Relaxed structures from a DFT study of these cases:
- an O vacancy with added 2 H near the interface of amorphous Al2O3 on amorphous InGaZnO4
- an O vacancy near the interface of amorphous Al2O3 on amorphous InGaZnO4

They can include metastable forms and reference structures, such as a clean host or a free molecule. Learned potentials proposed many of the starting structures, and made any amorphous part.

A periodic cell (Al52Ga20H2In20O157Zn20, charge +2), relaxed in r2SCAN:
271
Lattice="11 0 0 0 11 0 0 0 25.6374" pbc="T T T"
O 0.288 9.87 0.238
Ga 8.321 3.708 0.293
O 7.581 9.447 0.257
In 2.605 3.914 0.446
Zn 6.928 0.23 0.596
Zn 3.554 0.487 0.613
O 5.739 7.153 0.693
In 9.432 9.03 1.03
Ga 5.738 5.261 1.097
In 10.949 6.094 1.112
In 3.591 7.421 1.057
O 1.406 7.661 1.127
O 5.903 3.15 1.21
O 8.991 5.246 1.176
O 3.877 5.317 1.31
O 9.154 2.567 1.522
O 3.094 2.139 1.587
Zn 0.06 2.848 1.576
O 3.377 9.78 1.573
O 0.474 0.929 1.72
Zn 1.502 9.579 1.794
O 0.963 4.44 2.159
O 5.923 0.22 2.366
O 9.734 7.492 2.532
Ga 5.808 2.049 2.626
O 8.92 10.451 2.558
O 6.46 5.478 2.886
Zn 8.52 5.814 3.024
Ga 10.467 0.27 3.083
O 4.346 7.609 3.072
Ga 2.915 1.992 3.372
Zn 8.966 2.867 3.369
In 4.394 9.75 3.378
O 0.528 9.716 3.51
O 7.313 1.989 3.79
O 1.167 6.706 3.776
O 4.613 2.626 3.914
Ga 1.456 4.867 3.894
Ga 10.838 7.957 3.941
Zn 5.073 4.548 3.985
In 7.441 10.77 4.058
O 3.134 0.336 4.226
O 1.687 2.936 4.348
O 9.506 4.427 4.347
Zn 2.999 7.062 4.349
In 6.093 7.193 4.302
O 10.138 1.44 4.446
O 6.109 9.26 4.419
O 3.285 5.105 4.502
O 8.042 6.843 4.966
Zn 1.73 10.135 5.009
O 3.088 8.817 5.146
Zn 10.856 3.197 5.38
Ga 6.786 2.486 5.536
O 6.314 4.238 5.505
O 10.709 8.168 5.739
O 6.099 0.827 5.838
O 8.522 10.248 5.811
Zn 4.149 0.719 5.942
O 0.981 4.844 5.885
In 2.786 3.745 6.121
In 8.338 4.99 6.051
O 5.056 6.711 6.108
O 8.424 2.595 6.442
H 3.138 1.893 6.504
In 9.713 0.802 6.552
Zn 0.414 6.509 6.689
In 8.792 8.222 6.654
O 0.79 10.68 6.669
In 3.962 8.21 6.969
H 1.14 0.514 7.053
O 0.207 2.289 7.067
O 4.44 10.291 7.22
Zn 5.603 5.337 7.434
O 9.556 6.223 7.355
O 1.818 7.641 7.573
In 6.676 10.717 7.608
O 4.086 4.035 7.66
O 7.094 8.657 7.784
O 7.391 4.623 7.937
Ga 0.819 9.201 7.898
O 8.565 0.533 8.344
O 10.119 8.896 8.492
O 6.026 1.819 8.569
In 7.941 2.667 8.594
Ga 4.377 2.607 8.766
In 0.301 3.001 9.021
Zn 8.669 5.579 9.047
O 4.195 8.384 9.066
Ga 3.99 10.286 9.065
O 3.407 1.096 9.226
O 1.988 9.745 9.247
O 5.692 6.142 9.269
O 9.459 3.801 9.597
Zn 2.277 7.671 9.614
O 0.086 1.047 9.65
In 6.302 8.135 9.675
O 5.841 10.347 9.703
O 1.808 3.917 9.999
Ga 9.97 7.952 10.109
Zn 1.779 0.38 10.221
O 8.299 7.083 10.231
In 9.4 0.197 10.387
O 4.518 3.479 10.432
O 0.475 6.959 10.364
Ga 4.681 5.328 10.521
Zn 6.107 1.115 10.552
O 7.952 1.705 10.652
O 3.164 6.458 10.827
Ga 2.885 3.016 11.302
O 9.741 9.382 11.298
In 1.227 5.411 11.63
O 2.197 1.405 11.754
In 9.137 2.989 11.788
O 3.316 9.407 11.85
Zn 7.522 6.377 12.021
Ga 4.195 7.585 12.017
O 5.852 8.547 11.978
O 5.432 5.998 12.11
O 5.186 1.236 12.217
O 10.976 3.714 12.222
O 8.094 4.638 12.429
Zn 4.891 10.367 12.497
O 10.06 1.041 12.554
O 2.838 4.293 12.575
Ga 0.87 1.247 13.001
Ga 9.776 8.957 13.115
O 8.263 7.818 13.226
Ga 2.225 9.123 13.34
O 0.504 8.275 13.414
Zn 4.338 4.939 13.517
O 3.217 7.374 13.527
O 0.555 5.646 13.638
Ga 5.929 2.045 13.664
O 7.794 2.216 13.721
Ga 6.65 8.491 13.794
O 1.444 10.753 13.902
O 5.863 3.845 13.996
Al 0.048 4.027 14.061
Al 7.712 4.117 14.077
O 6.204 10.245 14.079
O 0.885 2.48 14.308
O 9.484 9.992 14.589
Al 0.607 7.002 14.672
In 9.276 1.102 14.786
O 9.407 3.833 14.819
O 7.432 5.633 15.043
O 3.095 9.279 15.09
O 5.704 7.658 15.235
Al 3.618 7.552 15.342
O 5.306 1.495 15.359
O 4.111 5.738 15.367
O 10.169 7.277 15.626
Al 1.92 10.473 15.641
Al 6.149 10.974 15.692
O 3.049 3.43 15.786
O 1.949 6.807 15.751
Al 5.809 5.756 15.862
O 0.648 4.283 16.021
Al 1.382 2.537 16.053
Al 2.427 5.076 16.076
Al 8.603 6.538 16.076
Al 9.806 9.025 16.083
O 7.803 0.337 16.214
O 2.243 1.031 16.284
O 8.155 8.307 16.344
O 10.503 1.892 16.445
Al 4.577 2.804 16.396
O 0.456 9.693 16.363
Al 9.794 3.595 16.653
O 5.728 4.146 16.772
O 5.501 9.79 16.811
Al 6.497 8.274 16.949
O 8.056 2.825 17.219
O 8.908 5.163 17.185
O 3.937 7.692 17.293
O 6.653 6.443 17.37
Al 7.266 4.332 17.625
O 2.711 10.196 17.688
Al 7.885 1.173 17.773
O 2.502 5.223 17.844
O 4.284 1.973 17.913
Al 4.163 9.336 17.86
O 1.518 2.601 18.036
Al 2.626 1.084 18.127
Al 0.973 9.604 18.073
Al 2.715 6.888 18.334
O 10.305 3.53 18.479
O 10.165 9.11 18.526
O 6.47 0.56 18.64
Al 10.871 1.808 18.644
Al 1.148 4.317 18.648
O 1.364 7.972 18.564
O 6.738 8.533 18.725
O 0.852 0.222 18.823
O 9.309 0.832 18.75
O 0.114 5.762 18.887
Al 9.448 5.065 19.201
Al 7.199 6.816 19.154
O 7.458 4.761 19.328
O 8.937 6.854 19.321
Al 10.688 7.456 19.267
Al 5.108 1.546 19.458
O 4.54 9.364 19.637
Al 9.466 10.313 19.64
Al 6.371 9.999 19.792
O 3.331 0.918 19.873
O 3.455 6.746 19.938
O 1.889 4.242 20.336
O 0.439 1.926 20.439
O 5.989 2.822 20.449
O 5.951 6.409 20.36
O 7.985 10.194 20.509
Al 0.963 0.204 20.705
Al 4.837 7.779 20.737
Al 6.158 4.641 20.787
O 2.072 9.77 20.85
O 5.562 0.377 20.875
O 9.766 4.715 20.925
Al 3.753 10.504 20.927
O 0.103 7.486 20.998
Al 2.955 5.479 21.056
O 10.44 10.36 21.068
Al 1.311 2.994 21.464
O 6.186 8.799 21.471
O 4.385 4.584 21.644
Al 6.607 1.669 21.799
Al 0.054 5.782 21.791
Al 1.671 8.168 21.759
O 3.609 8.21 22.017
O 1.817 6.271 22.149
Al 7.598 9.611 22.128
O 8.28 2.335 22.235
O 7.195 4.846 22.308
Al 8.885 4.185 22.375
O 0.988 0.474 22.523
O 2.701 2.45 22.499
O 0.427 3.959 22.614
O 3.873 10.919 22.746
Al 4.162 3.357 22.903
Al 10.612 10.222 22.852
O 7.009 0.098 23.009
O 9.062 9.057 22.985
O 5.629 2.387 23.123
O 9.791 5.916 23.084
Al 2.47 0.838 23.283
O 0.776 8.849 23.27
Al 4.159 7.889 23.635
Al 6.593 5.732 23.726
O 5.041 6.42 23.667
Al 9.283 7.44 23.743
Al 5.361 10.805 23.711
Al 8.705 1.684 23.845
O 10.002 0.497 24.188
O 9.326 3.515 24.21
O 7.599 7.134 24.218
Al 0.114 3.896 24.303
O 5.373 9.107 24.262
O 4.09 3.449 24.68
O 2.843 8.018 24.773
O 2.15 0.467 24.936
Al 5.735 2.622 25.02
Al 1.062 8.36 24.99
O 6.712 4.569 25.12
O 5.21 0.78 25.215
O 7.513 1.921 25.163
O 1.012 5.106 25.195
O 10.281 7.62 25.215
Al 6.564 8.19 25.211
O 0.63 2.535 25.306
Al 0.452 0.7 25.469

A periodic cell (Al52Ga20H2In20O157Zn20, charge +2), relaxed in r2SCAN:
271
Lattice="11 0 0 0 11 0 0 0 25.6374" pbc="T T T"
O 0.286 9.867 0.213
Ga 8.314 3.707 0.273
O 7.56 9.447 0.253
In 2.588 3.911 0.433
Zn 6.914 0.234 0.586
Zn 3.545 0.502 0.623
O 5.723 7.149 0.691
In 9.424 9.042 0.995
Ga 5.712 5.252 1.081
In 10.933 6.093 1.122
In 3.574 7.422 1.051
O 1.39 7.661 1.128
O 5.87 3.155 1.198
O 8.968 5.246 1.168
O 3.853 5.316 1.299
O 9.149 2.571 1.506
O 3.06 2.151 1.603
Zn 0.054 2.845 1.554
O 3.351 9.794 1.575
O 0.463 0.926 1.697
Zn 1.477 9.585 1.791
O 0.942 4.431 2.167
O 5.877 0.233 2.35
O 9.692 7.509 2.506
O 8.898 10.479 2.509
Ga 5.766 2.062 2.618
O 6.416 5.484 2.872
Zn 8.469 5.843 2.991
Ga 10.451 0.272 3.054
O 4.281 7.617 3.069
Zn 8.948 2.9 3.342
Ga 2.863 2.017 3.389
In 4.291 9.765 3.415
O 0.5 9.724 3.504
O 7.304 1.989 3.751
O 1.102 6.697 3.757
O 4.574 2.638 3.907
Ga 1.402 4.866 3.909
Ga 10.796 7.976 3.913
Zn 5.033 4.55 3.985
In 7.369 10.755 3.966
O 3.062 0.366 4.253
O 9.501 4.448 4.332
Zn 2.914 7.087 4.322
In 6.018 7.198 4.272
O 10.17 1.464 4.423
O 1.651 2.962 4.401
O 6.026 9.27 4.419
O 3.243 5.134 4.516
O 7.974 6.847 4.918
O 2.995 8.843 5.122
Zn 1.625 10.198 5.109
Zn 10.814 3.21 5.414
Ga 6.827 2.495 5.504
O 6.322 4.236 5.461
O 10.612 8.135 5.704
O 8.447 10.205 5.685
O 6.055 0.877 5.818
Zn 4.092 0.796 5.937
O 0.922 4.868 5.92
In 8.321 5.016 6.019
O 5.027 6.742 6.117
In 2.764 3.832 6.17
In 9.739 0.68 6.409
O 8.508 2.593 6.371
H 3.099 1.972 6.539
In 8.695 8.213 6.547
Zn 0.357 6.559 6.709
O 0.65 10.73 6.665
In 3.887 8.245 6.933
O 4.387 10.333 7.19
H 0.866 1.681 7.263
O 0.208 2.402 7.264
Zn 5.602 5.379 7.43
O 9.479 6.287 7.365
In 6.603 10.72 7.533
O 1.732 7.738 7.581
O 4.11 4.072 7.678
O 7.106 8.692 7.785
O 7.364 4.593 7.877
Ga 0.795 9.365 7.894
O 8.542 0.52 8.149
In 7.979 2.631 8.516
O 6.057 1.822 8.566
O 10.124 9.073 8.674
Ga 4.418 2.637 8.776
Zn 8.557 5.596 9.034
O 4.187 8.399 9.017
Ga 3.966 10.315 9.043
O 3.442 1.143 9.282
O 5.769 6.164 9.279
O 2.009 9.803 9.27
In 0.234 3.087 9.486
O 9.334 3.813 9.589
Zn 2.285 7.72 9.588
In 6.298 8.169 9.675
O 5.83 10.349 9.656
O 0.064 1.078 9.813
O 1.954 3.945 10.021
In 9.41 10.912 9.986
Ga 10.011 7.92 10.179
Zn 1.798 0.406 10.282
O 8.325 7.089 10.253
O 4.621 3.505 10.442
O 0.529 6.943 10.357
Zn 6.17 1.077 10.54
Ga 4.75 5.354 10.533
O 8.069 1.467 10.577
O 3.229 6.502 10.802
Ga 3.018 3.002 11.336
O 9.783 9.38 11.345
In 1.376 5.461 11.626
O 2.219 1.447 11.806
In 9.045 2.759 11.86
O 3.32 9.422 11.883
O 10.93 3.693 11.985
Zn 7.588 6.32 12.031
Ga 4.227 7.618 12.021
O 5.867 8.589 11.955
O 5.489 6.028 12.121
O 5.215 1.26 12.193
O 8.131 4.553 12.415
Zn 4.899 10.391 12.508
O 2.924 4.317 12.57
O 10.128 1.133 12.85
Ga 0.954 1.281 13.126
Ga 9.793 8.95 13.149
O 8.278 7.793 13.222
O 0.531 8.243 13.425
Ga 2.236 9.115 13.372
Zn 4.388 4.994 13.542
O 3.249 7.346 13.522
O 0.558 5.592 13.597
Ga 5.923 2.057 13.671
O 7.789 2.201 13.748
Al 10.966 3.978 13.787
Ga 6.671 8.486 13.779
O 5.882 3.853 13.998
O 1.488 10.755 13.958
Al 7.737 4.105 14.084
O 6.215 10.243 14.07
O 1.02 2.676 14.29
O 9.495 9.93 14.642
Al 0.617 6.943 14.66
In 9.289 1.045 14.842
O 9.477 3.865 14.783
O 7.457 5.619 15.04
O 3.125 9.257 15.097
O 5.736 7.657 15.227
Al 3.646 7.536 15.35
O 5.306 1.486 15.355
O 4.15 5.738 15.396
O 10.197 7.229 15.631
O 1.969 6.77 15.723
Al 1.97 10.456 15.698
Al 6.153 10.964 15.686
O 3.076 3.441 15.826
Al 5.845 5.742 15.882
Al 1.398 2.566 16.075
Al 2.472 5.077 16.133
Al 8.625 6.51 16.085
Al 9.848 8.975 16.13
O 7.801 0.303 16.226
O 2.257 1.047 16.28
O 10.548 1.896 16.382
Al 4.596 2.794 16.412
O 0.7 4.288 16.368
O 8.19 8.269 16.372
O 0.494 9.664 16.378
Al 9.867 3.599 16.648
O 5.763 4.123 16.776
O 5.518 9.782 16.809
Al 6.525 8.269 16.948
O 8.084 2.782 17.183
O 8.911 5.128 17.182
O 3.948 7.698 17.296
O 6.658 6.442 17.373
Al 7.3 4.273 17.628
O 2.728 10.195 17.666
Al 7.901 1.148 17.778
O 4.304 1.954 17.919
O 2.597 5.239 17.89
Al 4.186 9.337 17.864
Al 2.641 1.081 18.137
O 1.53 2.552 18.093
Al 0.991 9.586 18.089
Al 2.755 6.899 18.366
O 10.279 3.484 18.507
Al 1.131 4.328 18.502
O 10.167 9.079 18.501
O 1.384 7.96 18.58
O 6.486 0.546 18.65
O 9.334 0.801 18.738
Al 10.893 1.797 18.71
O 6.754 8.528 18.727
O 0.097 5.753 18.831
O 0.86 0.19 18.851
Al 7.205 6.803 19.147
Al 9.456 5.038 19.204
O 7.463 4.73 19.324
O 8.938 6.831 19.329
Al 10.692 7.427 19.258
Al 5.118 1.524 19.467
O 4.554 9.354 19.64
Al 9.479 10.283 19.634
Al 6.386 9.986 19.798
O 3.352 0.889 19.874
O 3.472 6.762 19.969
O 1.849 4.263 20.294
O 5.99 2.807 20.448
O 5.963 6.397 20.357
O 0.431 1.888 20.485
O 8 10.185 20.513
Al 0.966 0.171 20.727
Al 6.157 4.627 20.776
Al 4.854 7.768 20.755
O 2.08 9.746 20.848
O 5.578 0.359 20.886
O 9.774 4.701 20.928
Al 3.76 10.476 20.938
Al 2.944 5.459 21.029
O 0.117 7.453 20.985
O 10.446 10.315 21.068
Al 1.314 3.015 21.43
O 6.202 8.787 21.477
O 4.377 4.568 21.623
Al 6.606 1.662 21.797
Al 0.071 5.759 21.791
Al 1.681 8.144 21.755
O 3.624 8.233 22.023
Al 7.606 9.608 22.133
O 8.274 2.326 22.228
O 1.838 6.263 22.152
O 7.19 4.837 22.301
Al 8.877 4.177 22.368
O 0.99 0.42 22.544
O 2.692 2.437 22.471
O 0.453 3.966 22.611
O 3.875 10.921 22.747
Al 4.15 3.345 22.885
Al 10.611 10.19 22.856
O 7.018 0.094 23.024
O 9.061 9.043 22.994
O 5.621 2.381 23.117
O 9.797 5.901 23.084
Al 2.469 0.836 23.279
O 0.768 8.809 23.264
Al 4.154 7.887 23.637
Al 6.586 5.726 23.715
O 5.037 6.418 23.655
Al 9.281 7.422 23.74
Al 5.359 10.802 23.713
Al 8.69 1.667 23.836
O 9.99 0.487 24.183
O 9.32 3.509 24.196
O 7.594 7.123 24.218
Al 0.104 3.904 24.291
O 5.366 9.104 24.264
O 4.072 3.443 24.663
O 2.837 8.011 24.773
O 2.155 0.483 24.937
Al 5.722 2.624 25.008
Al 1.054 8.344 24.986
O 6.697 4.562 25.108
O 5.2 0.783 25.214
O 7.503 1.925 25.158
O 0.993 5.11 25.202
O 10.271 7.61 25.215
Al 6.554 8.181 25.208
O 0.623 2.538 25.288
Al 0.449 0.7 25.447

A periodic cell (Al52Ga20H2In20O157Zn20, charge +2), relaxed in r2SCAN:
271
Lattice="11 0 0 0 11 0 0 0 25.6374" pbc="T T T"
O 7.579 9.438 0.241
O 0.295 9.868 0.239
Ga 8.316 3.692 0.296
In 2.599 3.872 0.487
Zn 6.941 0.221 0.571
Zn 3.572 0.457 0.639
O 5.715 7.152 0.683
In 9.428 9.023 1.02
Ga 5.739 5.262 1.064
In 10.951 6.079 1.137
In 3.573 7.396 1.07
O 1.397 7.649 1.125
O 5.906 3.165 1.161
O 8.993 5.23 1.155
O 3.88 5.283 1.345
O 9.115 2.543 1.546
Zn 0.005 2.842 1.6
O 3.359 9.749 1.581
O 0.486 0.931 1.735
O 3.213 2.116 1.691
Zn 1.484 9.554 1.813
O 0.97 4.392 2.176
O 5.873 0.195 2.317
Ga 5.722 2.013 2.501
O 9.689 7.482 2.51
O 8.899 10.459 2.535
O 6.425 5.478 2.863
Zn 8.49 5.771 3.01
Ga 10.46 0.248 3.078
O 4.296 7.563 3.101
Zn 8.917 2.807 3.417
In 4.309 9.71 3.417
Ga 2.877 1.975 3.466
O 0.505 9.692 3.511
O 1.105 6.676 3.717
O 7.227 1.966 3.751
O 4.668 2.643 3.933
Zn 4.944 4.667 3.896
Ga 1.355 4.83 3.942
Ga 10.789 7.937 3.923
In 7.395 10.769 4.024
O 3.093 0.312 4.269
O 9.443 4.428 4.272
In 6.074 7.195 4.319
O 1.642 2.908 4.429
Zn 2.906 7.053 4.351
O 6.059 9.26 4.391
O 10.122 1.39 4.465
O 3.193 5.091 4.561
O 7.995 6.8 4.986
Zn 1.614 10.139 5.117
Ga 6.191 2.492 5.234
O 3.01 8.812 5.155
Zn 10.778 3.136 5.545
O 6.29 4.251 5.461
O 10.63 8.129 5.709
O 6.068 0.808 5.832
O 8.417 10.174 5.777
O 0.831 4.87 5.86
Zn 4.06 0.593 6.015
In 8.353 4.902 6.026
O 5.023 6.703 6.113
In 2.649 3.784 6.262
H 3.493 2.033 6.393
In 9.739 0.59 6.521
In 8.729 8.167 6.643
O 9.172 2.691 6.659
Zn 0.341 6.544 6.718
O 0.689 10.749 6.689
In 3.887 8.164 6.984
O 4.44 10.218 7.248
O 1.042 2.619 7.292
H 1.262 1.67 7.351
Zn 5.602 5.324 7.412
O 9.485 6.208 7.374
O 1.758 7.681 7.583
In 6.645 10.696 7.606
O 4.072 4.076 7.703
O 7.065 8.642 7.799
O 7.364 4.511 7.868
Ga 0.796 9.313 7.871
O 8.547 0.462 8.298
O 6.071 1.81 8.546
In 8.038 2.603 8.524
O 10.112 8.899 8.498
Ga 4.424 2.611 8.746
Zn 8.526 5.573 9.027
O 4.17 8.346 9.085
Ga 3.965 10.254 9.099
O 3.436 1.102 9.177
In 0.29 3.17 9.25
O 5.767 6.117 9.263
O 1.98 9.776 9.263
O 0.026 1.14 9.508
O 9.403 3.853 9.642
Zn 2.24 7.684 9.625
In 6.293 8.135 9.686
O 5.809 10.339 9.726
Zn 1.743 0.497 10.075
O 1.895 4.015 10.079
Ga 9.978 7.929 10.089
O 8.295 7.083 10.233
In 9.434 0.171 10.351
O 4.567 3.47 10.435
O 0.489 6.954 10.387
Zn 6.131 1.128 10.527
Ga 4.71 5.328 10.5
O 7.99 1.673 10.609
O 3.193 6.458 10.826
Ga 2.954 3.029 11.34
O 9.764 9.368 11.284
O 2.163 1.433 11.674
In 1.294 5.444 11.678
In 9.11 2.967 11.803
O 3.35 9.392 11.85
Zn 7.548 6.377 12.02
Ga 4.217 7.58 12.016
O 5.88 8.537 11.981
O 5.455 5.991 12.101
O 5.203 1.241 12.202
O 10.971 3.715 12.187
O 8.099 4.635 12.441
O 10.087 1.023 12.503
Zn 4.931 10.363 12.467
O 2.87 4.272 12.641
Ga 0.889 1.236 12.972
Ga 9.799 8.956 13.1
O 8.289 7.816 13.231
Ga 2.249 9.118 13.33
O 0.525 8.271 13.419
Zn 4.388 4.951 13.522
O 3.231 7.358 13.523
O 0.554 5.638 13.646
Ga 5.947 2.035 13.657
O 7.818 2.201 13.7
Ga 6.674 8.489 13.797
O 1.478 10.757 13.883
O 5.888 3.83 14.012
Al 0.049 4.011 14.035
Al 7.725 4.118 14.086
O 6.225 10.245 14.073
O 0.883 2.465 14.29
O 9.507 9.995 14.574
Al 0.617 6.998 14.679
In 9.296 1.098 14.786
O 9.418 3.819 14.815
O 7.446 5.633 15.049
O 3.103 9.269 15.087
O 5.72 7.658 15.235
Al 3.63 7.545 15.34
O 5.325 1.492 15.354
O 4.13 5.735 15.375
O 10.181 7.277 15.633
Al 1.932 10.47 15.63
O 1.962 6.797 15.749
Al 6.165 10.97 15.688
O 3.061 3.422 15.783
Al 5.825 5.759 15.873
Al 1.392 2.53 16.041
O 0.659 4.271 16.017
Al 2.441 5.066 16.073
Al 8.612 6.541 16.085
Al 9.819 9.028 16.071
O 7.82 0.331 16.211
O 2.253 1.026 16.277
O 8.167 8.316 16.338
O 10.517 1.886 16.44
Al 4.594 2.803 16.39
O 0.466 9.697 16.358
Al 9.816 3.593 16.649
O 5.743 4.146 16.779
O 5.512 9.791 16.809
Al 6.512 8.279 16.948
O 8.072 2.817 17.213
O 8.923 5.158 17.183
O 3.95 7.69 17.292
O 6.675 6.45 17.369
Al 7.284 4.322 17.626
O 2.722 10.196 17.686
Al 7.9 1.167 17.771
O 2.514 5.218 17.841
O 4.298 1.968 17.905
Al 4.173 9.335 17.858
O 1.529 2.595 18.035
Al 2.638 1.083 18.121
Al 0.984 9.605 18.07
Al 2.725 6.885 18.328
O 10.318 3.526 18.477
O 10.178 9.111 18.531
O 6.484 0.558 18.638
Al 10.885 1.804 18.649
Al 1.159 4.314 18.643
O 1.375 7.972 18.556
O 6.752 8.536 18.724
O 0.863 0.22 18.827
O 9.322 0.83 18.751
O 0.126 5.761 18.878
Al 9.462 5.063 19.199
Al 7.212 6.818 19.154
O 7.473 4.759 19.326
O 8.95 6.852 19.319
Al 10.701 7.455 19.263
Al 5.12 1.545 19.453
O 4.55 9.363 19.636
Al 9.479 10.312 19.645
Al 6.382 9.999 19.792
O 3.343 0.919 19.867
O 3.46 6.747 19.935
O 1.891 4.244 20.337
O 0.448 1.923 20.446
O 6 2.821 20.443
O 5.959 6.408 20.353
O 7.995 10.195 20.511
Al 0.973 0.203 20.711
Al 4.844 7.778 20.736
Al 6.168 4.638 20.78
O 5.57 0.377 20.872
O 9.785 4.711 20.922
O 2.083 9.77 20.851
Al 3.762 10.508 20.923
O 0.116 7.484 20.994
Al 2.96 5.48 21.052
O 10.449 10.361 21.075
Al 1.313 2.999 21.468
O 6.195 8.796 21.469
O 4.389 4.585 21.639
Al 6.613 1.67 21.799
Al 0.064 5.784 21.793
Al 1.68 8.168 21.76
O 3.615 8.205 22.018
Al 7.605 9.611 22.129
O 8.288 2.335 22.237
O 1.825 6.269 22.152
O 7.209 4.847 22.295
Al 8.9 4.187 22.374
O 1 0.468 22.533
O 2.704 2.451 22.498
O 0.434 3.958 22.627
O 3.876 10.921 22.742
Al 4.155 3.368 22.905
Al 10.622 10.22 22.86
O 7.004 0.095 23.007
O 9.069 9.06 22.988
O 5.629 2.404 23.113
O 9.791 5.917 23.078
Al 2.48 0.842 23.293
O 0.784 8.844 23.272
Al 4.154 7.874 23.638
Al 6.602 5.733 23.708
O 5.045 6.41 23.659
Al 9.284 7.439 23.744
Al 5.359 10.793 23.707
Al 8.726 1.693 23.845
O 10.017 0.503 24.197
O 9.342 3.507 24.217
O 7.597 7.137 24.211
Al 0.128 3.897 24.32
O 5.363 9.099 24.259
O 4.076 3.439 24.685
O 2.841 7.997 24.778
O 2.172 0.49 24.956
Al 5.736 2.62 24.99
Al 1.06 8.346 24.992
O 7.515 1.918 25.148
O 6.72 4.574 25.098
O 5.209 0.78 25.204
O 1.024 5.104 25.219
O 10.283 7.614 25.213
Al 6.554 8.184 25.205
O 0.648 2.541 25.337
Al 0.468 0.698 25.486
